Relaxed structures: Cs2SCl6

In Cs2SCl6, every Cs atom was replaced by K or Tl. Each began in the structure of Cs2SCl6, and the atoms and the lattice relaxed within its symmetry.

Cs2SCl6 (Fm-3m), relaxed in PBEsol (VASP):
{"group": "Fm-3m", "cell": {"a": 10.158}, "sites": [["Cl", "24e", 0, 0, 0.2282], ["Cs", "8c", 0.25, 0.25, 0.25], ["S", "4a", 0, 0, 0]]}

Cs2SCl6 (Fm-3m), relaxed in LDA (GPAW):
{"group": "Fm-3m", "cell": {"a": 9.817}, "sites": [["Cl", "24e", 0, 0, 0.235], ["Cs", "8c", 0.25, 0.25, 0.25], ["S", "4a", 0, 0, 0]]}

Cs2SCl6 (Fm-3m), relaxed in vdW-DF-C09 (SIESTA):
{"group": "Fm-3m", "cell": {"a": 9.848}, "sites": [["Cl", "24e", 0, 0, 0.2393], ["Cs", "8c", 0.25, 0.25, 0.25], ["S", "4a", 0, 0, 0]]}

K2SCl6 (Fm-3m), relaxed in PBEsol (VASP):
{"group": "Fm-3m", "cell": {"a": 9.645}, "sites": [["Cl", "24e", 0, 0, 0.2392], ["K", "8c", 0.25, 0.25, 0.25], ["S", "4a", 0, 0, 0]]}

K2SCl6 (Fm-3m), relaxed in LDA (GPAW):
{"group": "Fm-3m", "cell": {"a": 9.339}, "sites": [["Cl", "24e", 0, 0, 0.2451], ["K", "8c", 0.25, 0.25, 0.25], ["S", "4a", 0, 0, 0]]}

K2SCl6 (Fm-3m), relaxed in vdW-DF-C09 (SIESTA):
{"group": "Fm-3m", "cell": {"a": 9.461}, "sites": [["Cl", "24e", 0, 0, 0.2467], ["K", "8c", 0.25, 0.25, 0.25], ["S", "4a", 0, 0, 0]]}

Tl2SCl6 (Fm-3m), relaxed in LDA (GPAW):
{"group": "Fm-3m", "cell": {"a": 9.358}, "sites": [["Cl", "24e", 0, 0, 0.2452], ["S", "4a", 0, 0, 0], ["Tl", "8c", 0.25, 0.25, 0.25]]}

Tl2SCl6 (Fm-3m), relaxed in r2SCAN (GPAW):
{"group": "Fm-3m", "cell": {"a": 9.761}, "sites": [["Cl", "24e", 0, 0, 0.2387], ["S", "4a", 0, 0, 0], ["Tl", "8c", 0.25, 0.25, 0.25]]}

Tl2SCl6 (Fm-3m), relaxed in vdW-DF-C09 (SIESTA):
{"group": "Fm-3m", "cell": {"a": 9.481}, "sites": [["Cl", "24e", 0, 0, 0.2469], ["S", "4a", 0, 0, 0], ["Tl", "8c", 0.25, 0.25, 0.25]]}

Tl2SCl6 (Fm-3m), held on the lattice of Cs2SCl6, relaxed in PBEsol (VASP):
{"group": "Fm-3m", "cell": {"a": 10.158}, "sites": [["Cl", "24e", 0, 0, 0.2287], ["S", "4a", 0, 0, 0], ["Tl", "8c", 0.25, 0.25, 0.25]]}

Tl2SCl6 (Fm-3m), held on the lattice of Cs2SCl6, relaxed in LDA (GPAW):
{"group": "Fm-3m", "cell": {"a": 9.816}, "sites": [["Cl", "24e", 0, 0, 0.2356], ["S", "4a", 0, 0, 0], ["Tl", "8c", 0.25, 0.25, 0.25]]}

Tl2SCl6 (Fm-3m), held on the lattice of Cs2SCl6, relaxed in r2SCAN (GPAW):
{"group": "Fm-3m", "cell": {"a": 10.28}, "sites": [["Cl", "24e", 0, 0, 0.2282], ["S", "4a", 0, 0, 0], ["Tl", "8c", 0.25, 0.25, 0.25]]}

Tl2SCl6 (Fm-3m), held on the lattice of Cs2SCl6, relaxed in vdW-DF-C09 (SIESTA):
{"group": "Fm-3m", "cell": {"a": 9.848}, "sites": [["Cl", "24e", 0, 0, 0.2396], ["S", "4a", 0, 0, 0], ["Tl", "8c", 0.25, 0.25, 0.25]]}
